Relaxed structures: Fm-3m BaTe(100) on I-4 Cu2ZnSnS4(001)

5 cells of BaTe(100) on 4 of Cu2ZnSnS4(001), with [031] along [010]; the film is strained by −2.8% and −2.8% in the plane and +0.8% along its normal. The learned potential PET-MAD placed the film on the substrate, for up to three pairs of terminations. DFT then relaxed up to 6 Å on each side of the interface, with the rest of the substrate held and the rest of the film rigid, and the same atoms of each slab alone.

The interface (30 Ba, 40 Cu, 80 S, 20 Sn, 30 Te and 20 Zn atoms), relaxed in r2SCAN+rVV10:
220
Lattice="0 10.7916 0 -10.7916 0 0 0 0 60.48" pbc="T T F"
Sn -2.011 4.812 7.098
Sn -7.406 10.207 7.098
Cu -0.123 2.827 8.017
Cu -5.519 8.223 8.017
S -1.452 1.192 8.217
S -9.342 4.235 8.216
S -6.848 6.588 8.217
S -3.946 9.631 8.216
S -6.6 1.425 8.299
S -4.053 4.078 8.318
S -1.204 6.821 8.299
S -9.449 9.474 8.318
Zn -8.119 2.724 9.388
Zn -2.723 8.12 9.388
Cu -10.753 0.103 9.488
Zn -2.779 2.567 9.473
Cu -5.357 5.498 9.488
Zn -8.175 7.963 9.473
Cu -0.026 5.345 9.55
Cu -5.422 10.74 9.55
S -6.769 4.155 10.833
S -1.373 9.551 10.833
S -4.024 1.192 10.923
S -9.345 1.289 10.888
S -1.45 4.073 10.903
S -9.42 6.588 10.923
S -3.949 6.685 10.888
S -6.846 9.469 10.903
Sn -10.785 2.693 12.23
Sn -5.405 2.707 12.214
Sn -5.389 8.089 12.23
Sn -0.009 8.102 12.214
Cu -8.054 5.356 12.266
Cu -2.689 5.389 12.272
Cu -8.085 10.785 12.272
Cu -2.658 10.752 12.266
S -6.823 1.305 13.664
S -1.428 1.305 13.664
S -9.364 4.091 13.664
S -3.968 4.091 13.664
S -6.823 6.701 13.664
S -1.428 6.701 13.664
S -9.364 9.486 13.664
S -3.968 9.486 13.664
Zn -5.396 0 14.964
Zn 0 0 14.964
Cu -8.094 2.698 14.964
Cu -2.698 2.698 14.964
Zn -5.396 5.396 14.964
Zn 0 5.396 14.964
Cu -8.094 8.094 14.964
Cu -2.698 8.094 14.964
S -9.486 1.428 16.264
S -4.091 1.428 16.264
S -6.701 3.968 16.264
S -1.305 3.968 16.264
S -9.486 6.823 16.264
S -4.091 6.823 16.264
S -6.701 9.364 16.264
S -1.305 9.364 16.264
Sn -8.094 0 17.656
Sn -2.698 0 17.656
Cu -5.396 2.698 17.656
Cu 0 2.698 17.656
Sn -8.094 5.396 17.656
Sn -2.698 5.396 17.656
Cu -5.396 8.094 17.656
Cu 0 8.094 17.656
S -6.666 1.393 19.048
S -1.27 1.393 19.048
S -9.521 4.003 19.048
S -4.125 4.003 19.048
S -6.666 6.789 19.048
S -1.27 6.789 19.048
S -9.521 9.399 19.048
S -4.125 9.399 19.048
Cu -5.396 0 20.348
Cu 0 0 20.348
Zn -8.094 2.698 20.348
Zn -2.698 2.698 20.348
Cu -5.396 5.396 20.348
Cu 0 5.396 20.348
Zn -8.094 8.094 20.348
Zn -2.698 8.094 20.348
S -9.399 1.27 21.648
S -4.003 1.27 21.648
S -6.789 4.125 21.648
S -1.393 4.125 21.648
S -9.399 6.666 21.648
S -4.003 6.666 21.648
S -6.789 9.521 21.648
S -1.393 9.521 21.648
Cu -8.094 0 23.04
Cu -2.698 0 23.04
Sn -5.396 2.698 23.04
Sn 0 2.698 23.04
Cu -8.094 5.396 23.04
Cu -2.698 5.396 23.04
Sn -5.396 8.094 23.04
Sn 0 8.094 23.04
S -6.823 1.305 24.433
S -1.428 1.305 24.433
S -9.364 4.091 24.433
S -3.968 4.091 24.433
S -6.823 6.701 24.433
S -1.428 6.701 24.433
S -9.364 9.486 24.433
S -3.968 9.486 24.433
Zn -5.396 0 25.733
Zn 0 0 25.733
Cu -8.094 2.698 25.733
Cu -2.698 2.698 25.733
Zn -5.396 5.396 25.733
Zn 0 5.396 25.733
Cu -8.094 8.094 25.733
Cu -2.698 8.094 25.733
S -9.486 1.428 27.032
S -4.091 1.428 27.032
S -6.701 3.968 27.032
S -1.305 3.968 27.032
S -9.486 6.823 27.032
S -4.091 6.823 27.032
S -6.701 9.364 27.032
S -1.305 9.364 27.032
Cu -5.443 2.647 28.414
Cu -0.054 2.636 28.394
Sn -8.109 5.381 28.431
Sn -2.674 5.427 28.435
Cu -5.317 8.175 28.379
Sn -2.701 10.787 28.428
Sn -8.101 0.004 28.487
Cu -10.754 8.126 28.455
S -9.556 3.926 29.731
S -4.278 4.121 29.731
S -6.655 6.887 29.672
S -1.307 1.385 29.833
S -6.7 1.448 29.878
S -1.115 6.688 29.852
S -9.546 9.41 29.923
S -4.091 9.391 29.852
Zn -2.858 2.855 30.946
Zn -2.523 8.097 31.039
Cu -5.57 5.466 31.103
Zn -8.094 7.971 31.136
Zn -8.163 2.8 31.244
Cu -5.474 10.778 31.15
Cu -0.015 5.151 31.268
Cu -10.77 0.073 31.375
S -4.246 1.521 32.331
S -8.947 6.127 32.335
S -3.829 6.577 32.31
S -7.289 4.738 32.393
S -1.411 3.754 32.48
S -6.8 9.391 32.463
S -9.399 1.431 32.576
S -1.232 9.273 32.581
Sn -1.971 0.903 33.066
Cu -1.841 5.86 33.249
Sn -4.553 8.707 33.475
Cu -8.524 10.414 33.468
Ba -4.153 4.229 34.634
Ba -10.256 2.342 35.446
Ba -8.333 6.444 35.463
Te -0.904 5.521 35.64
Ba -6.096 0.087 35.774
Te -2.717 1.207 35.841
Ba -1.787 8.691 35.805
Te -9.332 9.76 35.795
Te -7.09 3.254 35.924
Te -5.115 7.383 35.978
Te -6.057 0.067 39.246
Te -10.403 2.258 39.186
Ba -0.744 5.468 39.225
Te -8.304 6.566 39.182
Ba -7.159 3.344 39.297
Te -3.934 4.385 39.293
Te -1.795 8.737 39.271
Ba -9.325 9.814 39.276
Ba -2.832 1.206 39.369
Ba -5.043 7.587 39.369
Ba -6.099 0.087 42.804
Te -2.862 1.166 42.804
Ba -10.416 2.245 42.804
Te -7.179 3.324 42.804
Ba -3.941 4.403 42.804
Te -0.704 5.483 42.804
Ba -8.258 6.562 42.804
Te -5.02 7.641 42.804
Ba -1.783 8.72 42.804
Te -9.337 9.799 42.804
Te -6.099 0.087 46.341
Ba -2.862 1.166 46.341
Te -10.416 2.245 46.341
Ba -7.179 3.324 46.341
Te -3.941 4.403 46.341
Ba -0.704 5.483 46.341
Te -8.258 6.562 46.341
Ba -5.02 7.641 46.341
Te -1.783 8.72 46.341
Ba -9.337 9.799 46.341
Ba -6.103 0.088 49.881
Te -2.867 1.167 49.86
Ba -10.42 2.246 49.881
Te -7.184 3.326 49.86
Ba -3.945 4.404 49.881
Te -0.709 5.484 49.86
Ba -8.262 6.563 49.881
Te -5.026 7.642 49.86
Ba -1.787 8.721 49.881
Te -9.342 9.801 49.86
Ba -2.868 1.164 53.304
Ba -7.184 3.323 53.304
Ba -0.709 5.481 53.304
Ba -5.026 7.639 53.304
Ba -9.343 9.798 53.304
Te -6.107 0.086 53.392
Te -10.424 2.244 53.392
Te -3.949 4.402 53.392
Te -8.266 6.561 53.392
Te -1.791 8.719 53.392

The strained slab of Fm-3m BaTe(100) alone (30 Ba and 30 Te atoms), relaxed in r2SCAN+rVV10:
60
Lattice="0 10.7916 0 -10.7916 0 0 0 0 30.72" pbc="T T F"
Te -2.908 1.175 6.541
Te -7.224 3.333 6.545
Te -0.75 5.491 6.542
Te -5.066 7.65 6.539
Te -9.382 9.808 6.542
Ba -6.145 0.093 6.628
Ba -10.461 2.251 6.626
Ba -3.987 4.41 6.628
Ba -8.303 6.567 6.626
Ba -1.829 8.726 6.627
Ba -2.91 1.173 10.048
Ba -5.068 7.649 10.046
Ba -9.384 9.806 10.049
Te -6.147 0.097 10.074
Te -10.463 2.255 10.072
Ba -7.225 3.332 10.053
Te -3.988 4.414 10.074
Ba -0.751 5.49 10.05
Te -8.304 6.572 10.072
Te -1.83 8.731 10.073
Ba -6.149 0.095 13.592
Te -2.912 1.174 13.592
Ba -10.466 2.253 13.592
Te -7.228 3.332 13.592
Ba -3.991 4.412 13.592
Te -0.753 5.491 13.592
Ba -8.307 6.57 13.592
Te -5.07 7.649 13.592
Ba -1.833 8.728 13.592
Te -9.387 9.807 13.592
Te -6.149 0.095 17.129
Ba -2.912 1.174 17.129
Te -10.466 2.253 17.129
Ba -7.228 3.332 17.129
Te -3.991 4.412 17.129
Ba -0.753 5.491 17.129
Te -8.307 6.57 17.129
Ba -5.07 7.649 17.129
Te -1.833 8.728 17.129
Ba -9.387 9.807 17.129
Te -2.917 1.175 20.649
Te -7.234 3.334 20.649
Te -0.759 5.492 20.649
Te -5.075 7.65 20.649
Te -9.392 9.809 20.649
Ba -6.153 0.096 20.67
Ba -10.47 2.254 20.67
Ba -3.995 4.412 20.67
Ba -8.311 6.571 20.67
Ba -1.836 8.729 20.67
Ba -2.917 1.173 24.093
Ba -7.234 3.331 24.093
Ba -0.759 5.489 24.093
Ba -5.076 7.648 24.093
Ba -9.392 9.806 24.093
Te -6.157 0.094 24.181
Te -10.473 2.252 24.181
Te -3.999 4.41 24.181
Te -8.315 6.569 24.181
Te -1.84 8.727 24.181

The interface (30 Ba, 40 Cu, 80 S, 20 Sn, 30 Te and 20 Zn atoms), relaxed in r2SCAN+rVV10:
220
Lattice="0 10.7916 0 -10.7916 0 0 0 0 60.48" pbc="T T F"
Cu -8.123 2.717 7.241
Cu -2.728 8.113 7.241
Zn -5.363 5.356 7.413
Zn -10.758 10.752 7.413
S -4.12 1.39 7.796
S -1.291 3.991 7.801
S -9.515 6.786 7.796
S -6.687 9.386 7.801
S -9.485 1.464 8.196
S -6.708 3.915 8.192
S -4.09 6.86 8.196
S -1.312 9.31 8.192
Sn -2.937 0.2 9.379
Cu -5.159 2.522 9.41
Cu -0.228 2.874 9.413
Sn -2.445 5.202 9.388
Sn -8.333 5.595 9.379
Cu -10.554 7.917 9.41
Cu -5.623 8.27 9.413
Sn -7.841 10.598 9.388
S -6.633 1.398 10.788
S -1.304 1.371 10.784
S -9.545 4.002 10.782
S -4.093 4.032 10.781
S -6.7 6.767 10.784
S -1.238 6.794 10.788
S -9.489 9.428 10.781
S -4.149 9.398 10.782
Cu -0.005 0.002 12.074
Zn -8.094 2.699 12.062
Zn -2.701 2.701 12.091
Cu -5.401 5.397 12.074
Cu 0.001 5.392 12.105
Zn -8.097 8.097 12.091
Zn -2.698 8.095 12.062
Cu -5.395 10.788 12.105
S -9.399 1.27 13.381
S -4.003 1.27 13.381
S -6.789 4.125 13.381
S -1.393 4.125 13.381
S -9.399 6.666 13.381
S -4.003 6.666 13.381
S -6.789 9.521 13.381
S -1.393 9.521 13.381
Cu -8.094 0 14.774
Cu -2.698 0 14.774
Sn -5.396 2.698 14.774
Sn 0 2.698 14.774
Cu -8.094 5.396 14.774
Cu -2.698 5.396 14.774
Sn -5.396 8.094 14.774
Sn 0 8.094 14.774
S -6.823 1.305 16.166
S -1.428 1.305 16.166
S -9.364 4.091 16.166
S -3.968 4.091 16.166
S -6.823 6.701 16.166
S -1.428 6.701 16.166
S -9.364 9.486 16.166
S -3.968 9.486 16.166
Zn -5.396 0 17.466
Zn 0 0 17.466
Cu -8.094 2.698 17.466
Cu -2.698 2.698 17.466
Zn -5.396 5.396 17.466
Zn 0 5.396 17.466
Cu -8.094 8.094 17.466
Cu -2.698 8.094 17.466
S -9.486 1.428 18.766
S -4.091 1.428 18.766
S -6.701 3.968 18.766
S -1.305 3.968 18.766
S -9.486 6.823 18.766
S -4.091 6.823 18.766
S -6.701 9.364 18.766
S -1.305 9.364 18.766
Sn -8.094 0 20.158
Sn -2.698 0 20.158
Cu -5.396 2.698 20.158
Cu 0 2.698 20.158
Sn -8.094 5.396 20.158
Sn -2.698 5.396 20.158
Cu -5.396 8.094 20.158
Cu 0 8.094 20.158
S -6.666 1.393 21.55
S -1.27 1.393 21.55
S -9.521 4.003 21.55
S -4.125 4.003 21.55
S -6.666 6.789 21.55
S -1.27 6.789 21.55
S -9.521 9.399 21.55
S -4.125 9.399 21.55
Cu -5.396 0 22.85
Cu 0 0 22.85
Zn -8.094 2.698 22.85
Zn -2.698 2.698 22.85
Cu -5.396 5.396 22.85
Cu 0 5.396 22.85
Zn -8.094 8.094 22.85
Zn -2.698 8.094 22.85
S -9.399 1.27 24.15
S -4.003 1.27 24.15
S -6.789 4.125 24.15
S -1.393 4.125 24.15
S -9.399 6.666 24.15
S -4.003 6.666 24.15
S -6.789 9.521 24.15
S -1.393 9.521 24.15
Cu -8.094 0 25.543
Cu -2.698 0 25.543
Sn -5.396 2.698 25.543
Sn 0 2.698 25.543
Cu -8.094 5.396 25.543
Cu -2.698 5.396 25.543
Sn -5.396 8.094 25.543
Sn 0 8.094 25.543
S -6.823 1.305 26.935
S -1.428 1.305 26.935
S -9.364 4.091 26.935
S -3.968 4.091 26.935
S -6.823 6.701 26.935
S -1.428 6.701 26.935
S -9.364 9.486 26.935
S -3.968 9.486 26.935
Cu -8.221 2.587 28.236
Cu -2.666 2.723 28.233
Zn -10.788 5.397 28.238
Zn -5.393 5.401 28.196
Cu -8.13 8.065 28.239
Cu -2.575 8.2 28.233
Zn -5.401 10.787 28.237
Zn -0.001 10.789 28.27
S -6.707 3.889 29.363
S -4.097 6.92 29.374
S -4.028 1.385 29.49
S -6.773 9.405 29.504
S -1.288 3.971 29.565
S -9.496 6.809 29.581
S -9.568 1.426 29.667
S -1.229 9.359 29.664
Cu -5.444 2.592 30.774
Sn -8.005 5.299 30.812
Sn -2.777 5.486 30.781
Cu -5.344 8.22 30.804
Sn -2.67 0.042 31.003
Sn -8.129 10.753 31.019
Cu -0.008 2.83 31.136
Cu -0.005 7.947 31.138
S -4.339 4.143 32.022
S -6.49 6.705 32.063
S -6.734 1.465 32.269
Cu -10.787 5.393 32.339
S -4.042 9.347 32.295
S -9.225 3.952 32.439
S -1.579 6.812 32.438
S -1.376 1.498 32.533
S -9.47 9.31 32.531
Zn -2.767 3.153 33.254
Zn -8.154 7.599 33.264
Cu -5.431 10.768 33.264
Ba -4.321 7.49 34.878
Ba -6.748 3.133 34.989
Te -3.347 4.09 35.602
Ba -0.132 5.336 35.648
Te -7.708 6.567 35.6
Ba -2.239 0.82 35.735
Te -9.904 2.165 35.738
Te -1.19 8.489 35.757
Ba -8.871 9.819 35.786
Te -5.553 10.686 35.775
Te -6.607 3.182 38.99
Te -4.477 7.46 39.023
Te -0.144 5.325 39.141
Te -2.295 1.01 39.189
Ba -9.828 2.111 39.182
Ba -3.4 4.245 39.164
Ba -7.679 6.404 39.165
Ba -1.266 8.537 39.19
Te -8.792 9.638 39.213
Ba -5.54 10.715 39.191
Ba -2.305 1.006 42.681
Te -9.86 2.085 42.681
Ba -6.622 3.164 42.681
Te -3.385 4.243 42.681
Ba -0.147 5.322 42.681
Te -7.701 6.402 42.681
Ba -4.464 7.481 42.681
Te -1.226 8.56 42.681
Ba -8.781 9.639 42.681
Te -5.543 10.718 42.681
Te -2.305 1.006 46.218
Ba -9.86 2.085 46.218
Te -6.622 3.164 46.218
Ba -3.385 4.243 46.218
Te -0.147 5.322 46.218
Ba -7.701 6.402 46.218
Te -4.464 7.481 46.218
Ba -1.226 8.56 46.218
Te -8.781 9.639 46.218
Ba -5.543 10.718 46.218
Te -9.865 2.086 49.738
Te -3.39 4.245 49.738
Te -7.707 6.403 49.738
Te -1.232 8.561 49.738
Te -5.548 10.72 49.738
Ba -2.309 1.007 49.759
Ba -6.626 3.165 49.759
Ba -0.151 5.323 49.759
Ba -4.468 7.482 49.759
Ba -8.784 9.64 49.759
Ba -9.866 2.083 53.182
Ba -3.391 4.242 53.182
Ba -7.707 6.4 53.182
Ba -1.232 8.558 53.182
Ba -5.549 10.717 53.182
Te -2.313 1.005 53.27
Te -6.63 3.163 53.27
Te -0.155 5.321 53.27
Te -4.472 7.48 53.27
Te -8.788 9.638 53.27
